Relaxed structures: P42/mnm TaO2(100) on R-3c Al2O3(01-12)

5 cells of TaO2(100) on 3 of Al2O3(01-12), with [010] along [01-1-1]; the film is strained by +3.4% and −0.1% in the plane and −2.4% along its normal. The learned potential PET-MAD placed the film on the substrate, for up to three pairs of terminations. DFT then relaxed up to 6 Å on each side of the interface, with the rest of the substrate held and the rest of the film rigid, and the same atoms of each slab alone.

The interface (60 Al, 140 O and 25 Ta atoms), relaxed in r2SCAN+rVV10:
225
Lattice="0 5.1145 0 -14.2472 0 0 0 0 43.2" pbc="T T F"
O -11.106 1.017 6.968
O -6.357 1.017 6.968
O -1.608 1.017 6.968
O -10.264 3.575 6.97
O -5.515 3.575 6.97
O -0.766 3.575 6.97
Al -9.633 0.123 7.377
Al -4.884 0.123 7.377
Al -0.135 0.123 7.377
Al -11.737 2.68 7.377
Al -6.988 2.68 7.377
Al -2.239 2.68 7.377
O -13.317 1.597 7.883
O -8.568 1.597 7.883
O -3.819 1.597 7.883
O -12.803 4.154 7.883
O -8.053 4.154 7.883
O -3.304 4.154 7.883
Al -11.89 0.474 8.658
Al -7.141 0.474 8.658
Al -2.392 0.474 8.658
Al -14.229 3.032 8.659
Al -9.48 3.032 8.659
Al -4.731 3.032 8.659
O -11.137 2.291 9.107
O -6.388 2.291 9.107
O -1.639 2.291 9.107
O -10.233 4.849 9.108
O -5.484 4.849 9.108
O -0.735 4.849 9.108
O -12.609 0.562 10.384
O -7.86 0.562 10.384
O -3.111 0.562 10.384
O -13.511 3.118 10.385
O -8.762 3.118 10.385
O -4.013 3.118 10.385
Al -11.872 2.348 10.77
Al -7.122 2.348 10.77
Al -2.373 2.348 10.77
Al -9.499 4.905 10.771
Al -4.75 4.905 10.771
Al -0.001 4.905 10.771
O -10.418 1.233 11.478
O -5.669 1.233 11.478
O -0.92 1.233 11.478
O -10.953 3.791 11.478
O -6.203 3.791 11.478
O -1.454 3.791 11.478
Al -11.873 0.119 12.186
Al -7.124 0.119 12.186
Al -2.374 0.119 12.186
Al -9.498 2.676 12.186
Al -4.749 2.676 12.186
Al 0 2.676 12.186
O -12.6 1.909 12.541
O -7.851 1.909 12.541
O -3.102 1.909 12.541
O -13.52 4.466 12.541
O -8.771 4.466 12.541
O -4.022 4.466 12.541
O -11.145 0.206 13.886
O -6.396 0.206 13.886
O -1.647 0.206 13.886
O -10.225 2.763 13.886
O -5.476 2.763 13.886
O -0.727 2.763 13.886
Al -11.873 1.996 14.242
Al -7.124 1.996 14.242
Al -2.374 1.996 14.242
Al -9.498 4.553 14.242
Al -4.749 4.553 14.242
Al 0 4.553 14.242
O -13.327 0.881 14.95
O -8.578 0.881 14.95
O -3.829 0.881 14.95
O -12.793 3.438 14.95
O -8.044 3.438 14.95
O -3.295 3.438 14.95
Al -9.498 2.323 15.658
Al -4.749 2.323 15.658
Al 0 2.323 15.658
Al -11.873 4.881 15.658
Al -7.124 4.881 15.658
Al -2.374 4.881 15.658
O -11.145 1.556 16.013
O -6.396 1.556 16.013
O -1.647 1.556 16.013
O -10.225 4.114 16.013
O -5.476 4.114 16.013
O -0.727 4.114 16.013
O -13.52 2.411 17.358
O -8.771 2.411 17.358
O -4.022 2.411 17.358
O -12.6 4.968 17.358
O -7.851 4.968 17.358
O -3.102 4.968 17.358
Al -11.873 1.643 17.713
Al -7.124 1.643 17.713
Al -2.374 1.643 17.713
Al -9.498 4.201 17.713
Al -4.749 4.201 17.713
Al 0 4.201 17.713
O -10.424 0.523 18.443
O -5.675 0.517 18.429
O -0.917 0.537 18.436
O -10.961 3.091 18.43
O -6.199 3.078 18.406
O -1.453 3.088 18.42
Al -4.734 1.944 19.092
Al -9.539 1.969 19.137
Al -7.119 4.519 19.12
Al -2.33 4.542 19.148
Al -14.244 1.99 19.186
Al -11.904 4.537 19.186
O -3.985 3.743 19.418
O -12.602 1.206 19.543
O -7.866 1.209 19.491
O -3.11 1.194 19.521
O -13.533 3.765 19.536
O -8.768 3.762 19.451
O -5.508 2.082 20.797
O -6.368 4.493 20.798
O -10.271 2.117 20.865
O -0.742 2.1 20.867
O -11.176 4.578 20.886
O -1.675 4.606 20.865
Al -4.694 3.786 21.023
Al -9.537 3.864 21.085
Al -7.193 1.447 21.166
Al -11.924 1.312 21.322
Al -2.33 1.31 21.256
Al -0.022 3.845 21.307
O -8.662 0.175 21.837
O -3.909 0.027 21.897
O -3.479 2.676 21.937
O -8.166 2.824 21.884
O -13.376 0.204 22.023
O -12.841 2.762 22.068
Al -4.813 1.407 22.522
Al -7.214 4.37 22.464
O -6.484 0.883 22.73
Al -9.527 1.601 22.652
Al -2.462 4.247 22.7
Al -0.058 1.625 22.828
Al -11.862 4.266 22.794
O -11.085 0.809 22.952
O -1.736 0.855 22.982
O -0.95 3.351 23.096
O -10.278 3.266 23.454
O -6.429 3.516 23.772
O -4.527 1.362 24.241
O -8.565 1.472 24.241
O -3.106 3.72 24.318
O -12.624 4.213 24.368
O -14.044 1.834 24.645
Ta -1.536 2.747 25.125
Ta -7.188 2.622 25.251
Ta -9.784 2.656 25.309
Ta -4.212 2.575 25.554
Ta -12.893 3.185 25.809
O -8.446 3.91 26.212
O -0.41 3.874 26.295
O -5.682 3.734 26.438
O -6.882 1.188 26.525
O -11.081 3.737 26.466
O -9.993 1.169 26.589
O -1.418 1.258 26.632
O -2.834 3.665 26.711
O -12.639 1.481 26.802
O -4.131 1.1 26.869
Ta -11.457 0.142 27.685
Ta -14.098 0.196 27.66
Ta -8.413 0.226 27.702
Ta -5.706 0.101 27.754
Ta -2.589 0.116 27.75
O -7.144 4.232 28.837
O -9.851 4.291 28.773
O -12.724 4.255 28.912
O -4.205 4.308 28.857
O -1.232 4.317 28.918
O -8.449 1.727 28.974
O -11.288 1.647 29.113
O -2.757 1.637 29.144
O -14.144 1.685 29.073
O -5.631 1.67 29.071
Ta -12.722 2.736 30.133
Ta -9.873 2.736 30.133
Ta -7.024 2.736 30.133
Ta -4.174 2.736 30.133
Ta -1.325 2.736 30.133
O -14.149 3.806 31.232
O -11.3 3.806 31.232
O -8.45 3.806 31.232
O -5.601 3.806 31.232
O -2.752 3.806 31.232
O -12.726 1.303 31.544
O -9.877 1.303 31.544
O -7.028 1.303 31.544
O -4.178 1.303 31.544
O -1.329 1.303 31.544
Ta -14.148 0.159 32.537
Ta -11.298 0.159 32.537
Ta -8.449 0.159 32.537
Ta -5.599 0.159 32.537
Ta -2.75 0.159 32.537
O -12.727 4.194 33.665
O -9.877 4.194 33.665
O -7.028 4.194 33.665
O -4.178 4.194 33.665
O -1.329 4.194 33.665
O -14.143 1.497 34.096
O -11.294 1.497 34.096
O -8.444 1.497 34.096
O -5.595 1.497 34.096
O -2.745 1.497 34.096
Ta -12.717 2.728 34.881
Ta -9.867 2.728 34.881
Ta -7.018 2.728 34.881
Ta -4.168 2.728 34.881
Ta -1.319 2.728 34.881
O -14.143 3.066 36.151
O -11.293 3.066 36.151
O -8.444 3.066 36.151
O -5.595 3.066 36.151
O -2.745 3.066 36.151

The strained slab of P42/mnm TaO2(100) alone (50 O and 25 Ta atoms), relaxed in r2SCAN+rVV10:
75
Lattice="0 5.1145 0 -14.2472 0 0 0 0 25.6" pbc="T T F"
O -10.757 2.711 6.633
O -2.124 2.558 6.747
O -7.869 1.972 7.017
O -13.59 1.767 7.079
O -5.011 1.984 7.062
Ta -12.097 2.548 8.021
Ta -9.451 2.597 8.036
Ta -3.461 2.644 8.116
Ta -6.461 2.408 8.163
Ta -0.799 2.472 8.172
O -13.568 3.708 8.924
O -7.886 3.702 8.919
O -5.074 3.742 8.904
O -10.759 3.814 8.964
O -2.064 3.818 9.016
O -9.295 1.111 9.308
O -3.614 1.131 9.315
O -6.486 1.007 9.418
O -0.748 1.021 9.444
O -12.162 1.112 9.361
Ta -10.718 0.043 10.455
Ta -2.307 0.023 10.495
Ta -13.476 5.101 10.46
Ta -8.009 5.088 10.464
Ta -4.937 5.103 10.456
O -6.498 4.03 11.434
O -12.154 4.003 11.49
O -9.318 3.988 11.498
O -3.631 3.971 11.529
O -0.728 4.067 11.451
O -13.591 1.44 11.808
O -7.88 1.445 11.795
O -10.738 1.495 11.808
O -5.063 1.452 11.798
O -2.157 1.491 11.801
Ta -12.159 2.543 12.871
Ta -9.309 2.543 12.871
Ta -6.46 2.543 12.871
Ta -3.61 2.543 12.871
Ta -0.761 2.543 12.871
O -13.585 3.614 13.97
O -10.736 3.614 13.97
O -7.887 3.614 13.97
O -5.037 3.614 13.97
O -2.188 3.614 13.97
O -12.162 1.111 14.282
O -9.313 1.111 14.282
O -6.464 1.111 14.282
O -3.614 1.111 14.282
O -0.765 1.111 14.282
Ta -13.584 5.082 15.275
Ta -10.734 5.082 15.275
Ta -7.885 5.082 15.275
Ta -5.036 5.082 15.275
Ta -2.186 5.082 15.275
O -12.163 4.002 16.402
O -9.313 4.002 16.402
O -6.464 4.002 16.402
O -3.614 4.002 16.402
O -0.765 4.002 16.402
O -13.579 1.305 16.834
O -10.73 1.305 16.834
O -7.881 1.305 16.834
O -5.031 1.305 16.834
O -2.182 1.305 16.834
Ta -12.153 2.536 17.619
Ta -9.303 2.536 17.619
Ta -6.454 2.536 17.619
Ta -3.604 2.536 17.619
Ta -0.755 2.536 17.619
O -13.579 2.873 18.889
O -10.729 2.873 18.889
O -7.88 2.873 18.889
O -5.031 2.873 18.889
O -2.181 2.873 18.889
